Relaxed surfaces of TlSbO3 (R-3)

Miller indices refer to the conventional cell with roughly a = 5.3 Å, c = 21.4 Å. A slab's termination, or an adsorbate's site, needn't be the most stable one. Unless it was free, the lattice is the bulk crystal's, which may come from another functional.

A (0001) slab (12 O, 4 Sb and 4 Tl atoms), relaxed in r2SCAN+rVV10:
20
Lattice="5.389 0 0 -2.6945 4.6671 0 0 0 26.7682" pbc="T T F"
Tl 0 0 7.348
O 2.06 0.001 8.833
O 4.359 1.784 8.833
O 1.665 2.883 8.833
Sb 2.695 1.556 9.935
Sb 0 3.111 9.931
O 1.035 1.794 11.037
O -1.658 2.873 11.037
O 0.623 4.666 11.037
Tl 0 0 12.527
Tl 0 3.111 14.241
O 1.658 0.238 15.732
O 4.354 1.317 15.732
O 2.071 3.112 15.732
Sb 0 0 16.838
Sb 2.695 1.556 16.833
O 3.724 0.229 17.935
O 1.031 1.328 17.935
O 3.329 3.111 17.935
Tl 0 3.111 19.42

A (0001) slab (18 O, 6 Sb and 6 Tl atoms), relaxed in r2SCAN+rVV10 with the first 12 atoms held:
30
Lattice="5.389 0 0 -2.6945 4.6671 0 0 0 33.8713" pbc="T T F"
Tl 0 0 12.465
Tl 0 3.111 14.303
O 1.661 0.231 15.809
O 4.359 1.324 15.809
O 2.064 3.113 15.809
Sb 0 0 16.941
Sb 2.695 1.556 16.931
O 3.725 0.232 18.062
O 1.033 1.325 18.062
O 3.325 3.11 18.062
Tl 0 3.111 19.568
Tl 2.695 1.556 21.406
Tl 0 0 7.286
O 2.057 0 8.775
O -1.029 1.782 8.775
O 1.666 2.885 8.775
Sb 2.695 1.556 9.876
Sb 0 3.111 9.873
O 1.035 1.794 10.977
O -1.658 2.873 10.977
O 0.623 4.667 10.977
O -0.623 1.556 22.894
O 1.658 3.349 22.894
O -1.035 4.428 22.894
Sb 0 0 23.996
Sb 0 3.111 23.998
O 0.637 1.555 25.096
O -1.666 3.338 25.096
O 1.029 4.441 25.096
Tl 2.695 1.556 26.585
